Monoclinic NaAg3Sr2S4 from first principles

NaAg3Sr2S4 was built from Li2SrSe2 (P-3m1; itself a constructed crystal) by replacing 25% of the Li by Na in an ordered pattern, then replacing Se by S, then replacing Li by Ag.

How was it computed?
Our DFT code relaxed the cell in r2SCAN, with our DFT code's soft PAW datasets, plane waves to 500 eV, Gaussian smearing of 0.02 eV. That geometry also served for the hybrid HSE06 (our DFT code). A copy was also relaxed with PBEsol (our DFT code).

Computing times, on virtual CPUs of a shared AMD EPYC server
Method | k-points | One run
r2SCAN (our DFT code) | 6×4×6 | 2.1 min on 1 CPU
PBEsol (our DFT code) | 6×4×6 | 88 s on 1 CPU
r2SCAN+rVV10 (VASP) | 6×4×6 | not given
HSE06 (our DFT code) | 3×2×3 | 66 s on 1 CPU
HISS+SOC (our DFT code) | 3×2×3 | 4 min on 2 CPUs
One run is the wall time to compute the 10-atom cell from scratch, at fixed geometry with those k-points, plus any analysis of its bands, orbitals and charges, which differs between methods.

The formation energy's elemental references include the S8 molecule.

Where are the atoms?
The crystal is monoclinic (Cm). Its primitive cell in POSCAR format:
NaAg3Sr2S4
1.0
-4.3168 0 0
0 7.4682 -0.0103
2.1584 -3.7242 -7.0467
Na Ag S Sr
1 3 4 2
Direct
0.8103 0.1423 0.6206
0.3116 0.6476 0.6231
0.1862 0.8449 0.3724
0.6887 0.3649 0.3775
0.6215 0.9542 0.243
0.118 0.45 0.236
0.3814 0.0444 0.7628
0.8797 0.5496 0.7594
0.0011 0.997 0.0021
0.5015 0.5052 0.0031

What does the calculation predict?
Property | r2SCAN | HSE06 | PBEsol
Band gap (eV) | 1.58 | 2.19 | 1.06
Formation energy (eV/atom) | −1.245 | n/a | −1.070
Volume per atom (Å³) | 22.73 | n/a | 21.78
Mean static permittivity | 12.5 | n/a | n/a
Bulk modulus (GPa) | n/a | n/a | 58
Harmonic-mean electron mass (m_e) | 0.226 | n/a | 0.180

In r2SCAN the gap is direct in this ordered cell; the valence edge is mainly S p and Ag d; the conduction edge is mainly Ag s and S s. Local-orbital optB88-vdW in the program CP2K has no result, as its relaxation didn't settle in 14 steps.

What is known of its stability?
At 0 K, r2SCAN finds no imaginary vibration at the zone centre.